Relaxed structures from a DFT study of these cases:
- interstitial H in Ta (Im-3m)
- a neutral Ta vacancy in Ta (Im-3m)
- H trapped at a vacancy in Ta (Im-3m)
- H migration by the interstitial mechanism in Ta (Im-3m)

They can include metastable forms, forms that only their symmetry keeps from distorting, and reference structures, such as a clean host or a free molecule. Many lattices were held, and may come from another functional. Learned potentials proposed many of the starting structures, and made any amorphous part.

A supercell (1 H and 108 Ta atoms), relaxed in r2SCAN:
109
Lattice="9.9226 -9.9226 0 9.9226 0 -9.9226 9.9226 0 9.9226" pbc="T T T"
Ta 16.538 -6.618 -9.921
Ta 14.885 -4.96 -8.268
Ta 11.573 -1.659 -8.267
Ta 18.134 -8.269 -8.231
Ta 13.231 -6.615 -6.616
Ta 16.529 -6.611 -6.603
Ta 19.845 -6.603 -6.589
Ta 9.923 -3.307 -6.614
Ta 13.23 -3.307 -6.616
Ta 6.606 -0.005 -6.603
Ta 9.923 -0.013 -6.589
Ta 13.239 -0.005 -6.603
Ta 14.881 -8.269 -4.955
Ta 18.191 -8.269 -4.953
Ta 21.499 -8.269 -4.953
Ta 11.575 -4.962 -4.963
Ta 14.884 -4.961 -4.96
Ta 18.193 -4.959 -4.956
Ta 8.271 -1.657 -4.956
Ta 11.575 -1.657 -4.956
Ta 14.884 -1.655 -4.96
Ta 13.232 -9.921 -3.31
Ta 9.923 -6.612 -3.312
Ta 13.232 -6.617 -3.31
Ta 16.537 -6.616 -3.303
Ta 19.845 -6.615 -3.301
Ta 23.153 -6.616 -3.303
Ta 6.613 -3.307 -3.307
Ta 9.923 -3.304 -3.312
Ta 13.233 -3.307 -3.306
Ta 16.535 -3.308 -3.306
Ta 6.614 0 -3.303
Ta 9.923 -0.001 -3.301
Ta 13.231 0 -3.303
Ta 11.586 -8.269 -1.677
Ta 14.88 -8.269 -1.652
Ta 18.188 -8.269 -1.651
Ta 21.502 -8.269 -1.651
Ta 24.81 -8.269 -1.652
Ta 8.264 -4.95 -1.663
Ta 11.581 -4.95 -1.663
Ta 14.881 -4.963 -1.65
Ta 4.958 -1.653 -1.65
Ta 14.887 -1.653 -1.65
Ta 18.187 -1.665 -1.663
Ta 18.191 -4.963 -1.65
Ta 21.5 -4.963 -1.65
Ta 8.268 -1.653 -1.65
Ta 11.577 -1.653 -1.649
Ta 13.23 -9.921 0.001
Ta 26.46 -9.921 0.002
Ta 9.923 -6.557 -0.038
Ta 13.23 -6.618 0.001
Ta 16.535 -6.615 0.002
Ta 19.845 -6.614 0
Ta 23.156 -6.616 0.002
Ta 3.309 -3.309 0.002
Ta 6.614 -3.307 0.002
Ta 9.923 -3.306 -0.001
Ta 13.232 -3.307 0.002
Ta 16.536 -3.308 0.002
Ta 19.845 -3.31 -0.001
Ta 19.845 -0.058 -0.038
Ta 6.612 0 0.002
Ta 9.923 -0.001 0
Ta 13.233 0 0.002
H 9.922 -8.269 0.833
Ta 11.634 -8.269 1.691
Ta 14.882 -8.269 1.658
Ta 18.19 -8.269 1.655
Ta 21.5 -8.269 1.655
Ta 24.809 -8.269 1.658
Ta 8.272 -4.957 1.656
Ta 11.573 -4.957 1.656
Ta 14.882 -4.96 1.654
Ta 18.19 -4.962 1.654
Ta 21.5 -4.962 1.654
Ta 4.96 -1.656 1.654
Ta 8.268 -1.653 1.654
Ta 11.577 -1.653 1.654
Ta 14.885 -1.656 1.654
Ta 18.194 -1.659 1.656
Ta 13.239 -6.611 3.32
Ta 16.537 -6.615 3.306
Ta 19.845 -6.615 3.306
Ta 6.615 -3.308 3.307
Ta 9.923 -3.309 3.309
Ta 13.23 -3.308 3.307
Ta 16.538 -3.307 3.307
Ta 6.614 0 3.307
Ta 9.923 -0.001 3.307
Ta 13.231 0 3.306
Ta 14.887 -8.269 4.968
Ta 18.191 -8.269 4.957
Ta 21.5 -8.269 4.957
Ta 11.575 -4.959 4.966
Ta 14.884 -4.96 4.963
Ta 18.193 -4.962 4.959
Ta 8.27 -1.654 4.959
Ta 11.575 -1.654 4.959
Ta 14.884 -1.655 4.963
Ta 16.536 -9.921 6.612
Ta 16.536 -6.617 6.612
Ta 9.923 -3.312 6.611
Ta 13.233 -3.308 6.616
Ta 9.923 -0.004 6.61
Ta 18.182 -8.269 8.245
Ta 14.887 -4.963 8.272
Ta 11.581 -1.666 8.259

A supercell (1 H and 107 Ta atoms), relaxed in r2SCAN:
108
Lattice="9.9226 -9.9226 0 9.9226 0 -9.9226 9.9226 0 9.9226" pbc="T T T"
Ta 18.268 -8.348 -8.348
Ta 14.883 -4.96 -8.279
Ta 11.501 -1.601 -8.322
Ta 13.23 -6.614 -6.614
Ta 16.546 -6.63 -6.63
Ta 19.843 -6.634 -6.634
Ta 13.213 -3.297 -6.625
Ta 16.535 -3.309 -6.614
Ta 6.638 0 -6.638
Ta 13.207 0 -6.633
Ta 9.923 0 -6.529
Ta 14.883 -8.279 -4.96
Ta 18.177 -8.257 -4.966
Ta 21.509 -8.256 -4.967
Ta 11.565 -4.961 -4.961
Ta 14.882 -4.961 -4.961
Ta 18.195 -4.961 -4.961
Ta 8.254 -1.666 -4.966
Ta 11.586 -1.666 -4.967
Ta 14.883 -1.644 -4.962
Ta 13.213 -6.625 -3.297
Ta 16.535 -6.614 -3.308
Ta 19.842 -6.619 -3.303
Ta 9.92 -3.303 -3.303
Ta 13.23 -3.309 -3.309
Ta 16.546 -3.292 -3.292
Ta 19.843 -3.289 -3.289
Ta 6.616 0 -3.307
Ta 9.921 0 -3.308
Ta 13.231 0 -3.306
Ta 14.882 -8.26 -1.662
Ta 24.814 -8.257 -1.666
Ta 8.254 -4.966 -1.665
Ta 11.586 -4.967 -1.666
Ta 18.177 -4.957 -1.665
Ta 21.509 -4.956 -1.666
Ta 4.96 -1.662 -1.662
Ta 14.891 -1.666 -1.666
Ta 11.501 -8.322 -1.601
Ta 18.192 -8.274 -1.648
Ta 21.498 -8.273 -1.649
Ta 14.883 -4.963 -1.643
Ta 8.269 -1.648 -1.648
Ta 11.575 -1.65 -1.649
Ta 18.268 -1.574 -1.574
Ta 6.638 -6.639 0
Ta 13.207 -6.634 0
Ta 16.538 -6.615 0
Ta 19.843 -6.615 0
Ta 23.154 -6.616 0
Ta 9.923 -6.529 0
Ta 19.845 -3.393 0
Ta 6.616 -3.308 0
Ta 9.921 -3.308 0
Ta 13.231 -3.306 0
Ta 16.56 -3.284 0
Ta 23.129 -3.289 0
H 1.455 -0.001 0.001
Ta 3.379 0 0
Ta 6.618 0 0
Ta 9.927 0 0
Ta 13.237 0 0
Ta 16.461 0 0
Ta 11.501 -8.322 1.601
Ta 18.192 -8.274 1.648
Ta 21.498 -8.273 1.65
Ta 14.883 -4.963 1.644
Ta 8.27 -1.648 1.648
Ta 11.575 -1.65 1.65
Ta 18.268 -1.574 1.575
Ta 14.882 -8.261 1.662
Ta 24.814 -8.257 1.666
Ta 8.254 -4.966 1.666
Ta 11.586 -4.967 1.667
Ta 18.177 -4.957 1.666
Ta 21.509 -4.955 1.667
Ta 4.96 -1.662 1.662
Ta 14.891 -1.666 1.666
Ta 13.213 -6.625 3.297
Ta 16.535 -6.614 3.309
Ta 19.842 -6.619 3.303
Ta 9.92 -3.303 3.303
Ta 13.23 -3.309 3.309
Ta 16.547 -3.292 3.292
Ta 19.843 -3.289 3.289
Ta 6.616 0 3.308
Ta 9.921 0 3.308
Ta 13.231 0 3.306
Ta 14.883 -8.279 4.96
Ta 18.177 -8.257 4.966
Ta 21.509 -8.256 4.967
Ta 11.565 -4.961 4.962
Ta 14.882 -4.961 4.961
Ta 18.195 -4.961 4.961
Ta 8.254 -1.666 4.966
Ta 11.586 -1.666 4.967
Ta 14.883 -1.644 4.963
Ta 9.923 0 6.529
Ta 13.23 -6.614 6.614
Ta 16.547 -6.63 6.631
Ta 19.843 -6.634 6.634
Ta 13.213 -3.297 6.625
Ta 16.535 -3.309 6.614
Ta 6.638 0 6.639
Ta 13.207 0 6.633
Ta 18.268 -8.348 8.348
Ta 14.883 -4.96 8.279
Ta 11.501 -1.6 8.322
